Relaxed surfaces of Sc2SbP (P63/mmc)

Miller indices refer to the conventional cell with roughly a = 3.9 Å, c = 13.5 Å. A slab's termination, or an adsorbate's site, needn't be the most stable one. Unless it was free, the lattice is the bulk crystal's, which may come from another functional.

A (10-10) slab (8 P, 8 Sb and 16 Sc atoms), relaxed in r2SCAN:
32
Lattice="3.9202 0 0 0 13.2323 0 0 0 29.6115" pbc="T T F"
Sb 1.96 3.308 7.374
Sc 0 1.568 8.72
Sc 0 5.048 8.72
P 1.96 0.068 9.751
P 1.96 6.548 9.751
Sc 0 7.907 10.884
Sc 0 11.942 10.884
Sb 0 3.308 10.98
Sb 1.96 9.924 11.699
Sc 1.96 1.468 12.039
Sc 1.96 5.148 12.039
P 0 0.019 13.152
P 0 6.597 13.152
Sc 1.96 8.082 14.18
Sc 1.96 11.767 14.18
Sb 1.96 3.308 14.352
Sb 0 9.924 15.259
Sc 0 1.466 15.431
Sc 0 5.151 15.431
P 1.96 6.635 16.459
P 1.96 13.213 16.459
Sc 0 8.084 17.573
Sc 0 11.764 17.573
Sb 0 3.308 17.912
Sb 1.96 9.924 18.631
Sc 1.96 1.29 18.727
Sc 1.96 5.326 18.727
P 0 6.684 19.86
P 0 13.164 19.86
Sc 1.96 8.185 20.891
Sc 1.96 11.664 20.891
Sb 0 9.924 22.237

A (20-21) slab (14 P, 14 Sb and 28 Sc atoms), relaxed in r2SCAN with the first 26 atoms held:
56
Lattice="3.9202 0 0 1.9601 26.6815 0 0 0 28.9747" pbc="T T F"
Sc 1.96 13.842 12.028
P 3.92 5.698 12.124
Sc 3.92 24.237 12.22
Sc 1.96 17.53 12.501
Sb 1.96 2.273 12.826
P 3.92 12.261 12.966
Sb 1.96 22.248 13.106
Sc 1.96 6.991 13.431
Sc 3.92 0.285 13.712
P 3.92 18.823 13.808
Sc 1.96 10.68 13.904
Sc 3.92 3.974 14.185
Sb 1.96 15.398 14.509
P 3.92 25.386 14.65
Sb 3.92 8.692 14.79
Sc 1.96 20.116 15.115
Sc 3.92 13.41 15.395
P 1.96 5.266 15.492
Sc 1.96 23.805 15.588
Sc 3.92 17.098 15.868
Sb 3.92 1.841 16.193
P 1.96 11.829 16.333
Sb 3.92 21.816 16.474
Sc 3.92 6.559 16.798
Sc 3.92 26.534 17.079
P 1.96 18.391 17.175
Sb 1.96 16.321 7.662
Sc 3.92 4.888 7.953
P 1.96 6.204 8.766
Sc 3.92 14.403 8.761
Sb 3.92 2.508 9.243
Sc 3.92 17.876 9.237
P 1.96 12.759 9.58
Sc 3.92 7.363 10.193
Sc 1.96 0.676 10.507
P 1.96 19.259 10.452
Sc 3.92 11.275 10.562
Sc 1.96 4.353 10.823
Sb 1.96 9.205 11.211
Sb 3.92 15.826 11.217
P 1.96 25.761 11.277
Sc 3.92 20.427 11.8
Sc 3.92 10.268 17.265
Sc 1.96 3.667 17.493
Sb 3.92 14.969 17.988
P 1.96 25.002 18.014
Sb 1.96 8.269 18.066
Sc 3.92 19.715 18.393
Sc 1.96 12.877 18.726
P 3.92 4.828 18.838
Sc 3.92 23.348 18.856
P 3.92 11.344 19.694
Sb 1.96 21.393 19.893
Sc 1.96 6.213 20.047
Sc 1.96 9.722 20.513
Sb 3.92 7.779 21.602

A (10-11) slab (8 P, 8 Sb and 16 Sc atoms), relaxed in r2SCAN with the first 15 atoms held:
32
Lattice="3.9202 0 0 1.9601 13.6609 0 0 0 29.2359" pbc="T T F"
Sb 1.96 8.207 11.921
P 3.92 4.721 12.195
Sb 1.96 1.236 12.469
Sc 1.96 12.814 13.103
Sc 1.96 5.843 13.651
P 3.92 11.13 13.839
Sc 3.92 2.756 14.027
Sc 1.96 9.445 14.575
Sb 3.92 7.363 15.209
P 1.96 3.877 15.483
Sb 3.92 0.392 15.757
Sc 3.92 11.97 16.391
Sc 3.92 4.999 16.939
P 1.96 10.286 17.127
Sc 1.96 1.912 17.315
Sc 3.92 4.45 7.961
Sb 3.92 1.917 8.92
P 1.96 5.656 8.943
Sc 3.92 13.609 9.977
Sc 3.92 6.606 10.5
P 1.96 11.925 10.555
Sc 1.96 3.538 10.739
Sc 3.92 10.341 11.401
Sc 3.92 8.63 17.858
Sb 1.96 6.552 18.407
P 3.92 3.083 18.719
Sb 3.92 13.219 19.16
Sc 1.96 11.053 19.62
Sc 1.96 4.224 20.087
P 3.92 9.422 20.399
Sc 1.96 7.712 21.002
Sb 3.92 5.644 21.812

A (10-12) slab (8 P, 8 Sb and 16 Sc atoms), relaxed in r2SCAN:
32
Lattice="3.9202 0 0 0 14.8727 0 0 0 27.2979" pbc="T T F"
Sc 0 3.425 7.872
Sb 0 0.755 8.326
Sc 1.96 13.502 8.981
P 1.96 4.301 9.114
P 0 11.763 9.188
Sb 0 7.812 9.435
Sc 1.96 10.008 9.605
Sc 1.96 1.927 10.449
Sc 0 5.146 10.77
Sb 1.96 14.21 11.703
Sc 0 12.02 11.861
P 0 2.753 12.089
P 1.96 10.237 12.212
Sc 0 8.415 12.406
Sb 1.96 6.243 12.59
Sc 0 0.481 13.56
Sc 1.96 3.542 13.738
Sb 0 12.653 14.708
Sc 1.96 10.481 14.892
P 0 8.659 15.086
P 1.96 1.27 15.209
Sc 1.96 6.876 15.437
Sb 0 4.686 15.595
Sc 1.96 13.75 16.528
Sc 0 2.096 16.849
Sc 0 8.888 17.693
Sb 1.96 11.084 17.863
P 1.96 7.133 18.11
P 0 14.595 18.184
Sc 0 5.394 18.317
Sb 1.96 3.268 18.972
Sc 1.96 0.598 19.426
